Relaxed crystal structures

BaBe2O3 (Cmcm), relaxed in r2SCAN:
{"group": "Cmcm", "cell": {"a": 9.254, "b": 5.395, "c": 6.544}, "sites": [["Ba", "4c", 0, 0.215, 0.25], ["Be", "8g", 0.1699, 0.7073, 0.25], ["O", "4c", 0, 0.7126, 0.25], ["O", "8g", 0.2493, 0.4562, 0.25]]}

BaBe2O3 (Cmcm), relaxed in r2SCAN:
{"group": "Cmcm", "cell": {"a": 7.199, "b": 9.415, "c": 4.194}, "sites": [["Ba", "4c", 0, 0.1857, 0.25], ["Be", "8e", 0.3459, 0, 0], ["O", "4c", 0, 0.5822, 0.25], ["O", "8g", 0.2355, 0.9079, 0.25]]}

Ba3Sr3Be2O8 (R32), relaxed in r2SCAN:
{"group": "R32", "cell": {"a": 7.478, "c": 15.956}, "sites": [["Ba", "9d", 0.5904, 0, 0], ["Sr", "9e", 0.4026, 0, 0.5], ["Be", "3a", 0, 0, 0], ["Be", "3b", 0, 0, 0.5], ["O", "9d", 0.2095, 0, 0], ["O", "9e", 0.7917, 0, 0.5], ["O", "6c", 0, 0, 0.2375]]}

LiBa2AlO4 (Cmc21), relaxed in r2SCAN:
{"group": "Cmc2_1", "cell": {"a": 5.758, "b": 10.343, "c": 9.624}, "sites": [["Ba", "4a", 0, 0.4779, 0.064], ["Ba", "4a", -0.5, 0.698, 0.8257], ["Al", "4a", 0, 0.1105, 0.2093], ["Li", "4a", 0, 0.8884, 0.954], ["O", "4a", 0, 0.2476, 1.103], ["O", "4a", 0, 0.9682, 0.112], ["O", "8b", 0.2402, 0.1026, 0.3246]]}

LiBa2AlO4 (Cmc21), relaxed in r2SCAN:
{"group": "Cmc2_1", "cell": {"a": 5.762, "b": 11.162, "c": 7.47}, "sites": [["Ba", "4a", 0, 0.5978, 0.064], ["Ba", "4a", 0, 0.9377, 0.9255], ["Al", "4a", 0, 0.3154, 0.1275], ["Li", "4a", 0, 0.1974, 0.8437], ["O", "4a", 0, 0.3721, 0.9058], ["O", "4a", 0, 0.1568, 0.1046], ["O", "8b", 0.2442, 0.377, 0.2344]]}

LiBa2AlO4 (P21), relaxed in r2SCAN:
{"group": "P2_1", "cell": {"a": 5.869, "b": 7.508, "c": 6.003, "beta": 112.22}, "sites": [["Ba", "2a", 0.5701, 0.064, 0.2012], ["Ba", "2a", 0.9335, 0.9186, 0.8713], ["Al", "2a", 0.3177, 0.1151, 0.6227], ["Li", "2a", 0.1601, 0.8314, 0.3968], ["O", "2a", 0.3197, 0.9004, 0.7482], ["O", "2a", 0.1614, 0.089, 0.3057], ["O", "2a", 0.6244, 0.1822, 0.6894], ["O", "2a", 0.1747, 0.257, 0.7642]]}

Ba3Sr3Be2O8 (R32), relaxed in PBE0:
{"group": "R32", "cell": {"a": 7.461, "c": 15.986}, "sites": [["Ba", "9d", 0.5916, 0, 0], ["Sr", "9e", 0.4015, 0, 0.5], ["Be", "3a", 0, 0, 0], ["Be", "3b", 0, 0, 0.5], ["O", "9d", 0.2095, 0, 0], ["O", "9e", 0.7916, 0, 0.5], ["O", "6c", 0, 0, 0.2381]]}

Ba3Sr3Be2O8 (C2), relaxed in r2SCAN:
{"group": "C2", "cell": {"a": 12.988, "b": 7.481, "c": 6.857, "beta": 129.43}, "sites": [["Sr", "2a", 0, 0.597, 0], ["Ba", "4c", 0.2947, 0.7038, -0.0042], ["Ba", "2b", 0, 0.9067, 0.5], ["Sr", "4c", 0.2004, 0.2994, 0.4975], ["Be", "2a", 0, 0.9971, 0], ["Be", "2b", 0, 0.4954, 0.5], ["O", "2a", 0, 0.2068, 0], ["O", "4c", 0.1125, 0.891, 0.0285], ["O", "2b", 0, 0.2872, 0.5], ["O", "4c", 0.9057, 0.5975, 0.5292], ["O", "4c", 0.2523, 0.0004, 0.7371]]}

Ba3Sr3Be2O8 (P-6), relaxed in r2SCAN:
{"group": "P-6", "cell": {"a": 7.263, "c": 5.859}, "sites": [["Ba", "3j", 0.3299, 0.248, 0], ["Sr", "3k", 0.6944, 0.7602, 0.5], ["Be", "1c", "1/3", "2/3", 0], ["Be", "1f", "2/3", "1/3", 0.5], ["O", "3j", 0.1227, 0.4495, 0], ["O", "3k", 0.8884, 0.5453, 0.5], ["O", "2g", 0, 0, 0.2575]]}

Ba3Sr3Be2O8 (P1), relaxed in r2SCAN:
{"group": "P1", "cell": {"a": 6.945, "b": 6.865, "c": 6.75, "alpha": 66.72, "beta": 66.22, "gamma": 65.52}, "sites": [["Ba", "1a", 0.844, 0.656, 0.25], ["Ba", "1a", 0.1702, 0.3345, 0.7473], ["Ba", "1a", 0.6673, 0.2439, 0.8428], ["Sr", "1a", 0.2565, 0.8414, 0.6443], ["Sr", "1a", 0.7639, 0.1447, 0.3479], ["Sr", "1a", 0.3532, 0.7416, 0.1462], ["Be", "1a", 0.2548, 0.2411, 0.2481], ["Be", "1a", 0.7541, 0.746, 0.7468], ["O", "1a", 0.0136, -0.0077, 0.0069], ["O", "1a", 0.502, 0.495, 0.489], ["O", "1a", 0.4578, 0.0274, 0.2451], ["O", "1a", 0.2635, 0.4597, 0.0505], ["O", "1a", 0.0418, 0.2331, 0.4512], ["O", "1a", 0.5382, 0.9424, 0.7323], ["O", "1a", 0.7511, 0.5386, 0.9572], ["O", "1a", 0.9705, 0.7593, 0.5495]]}
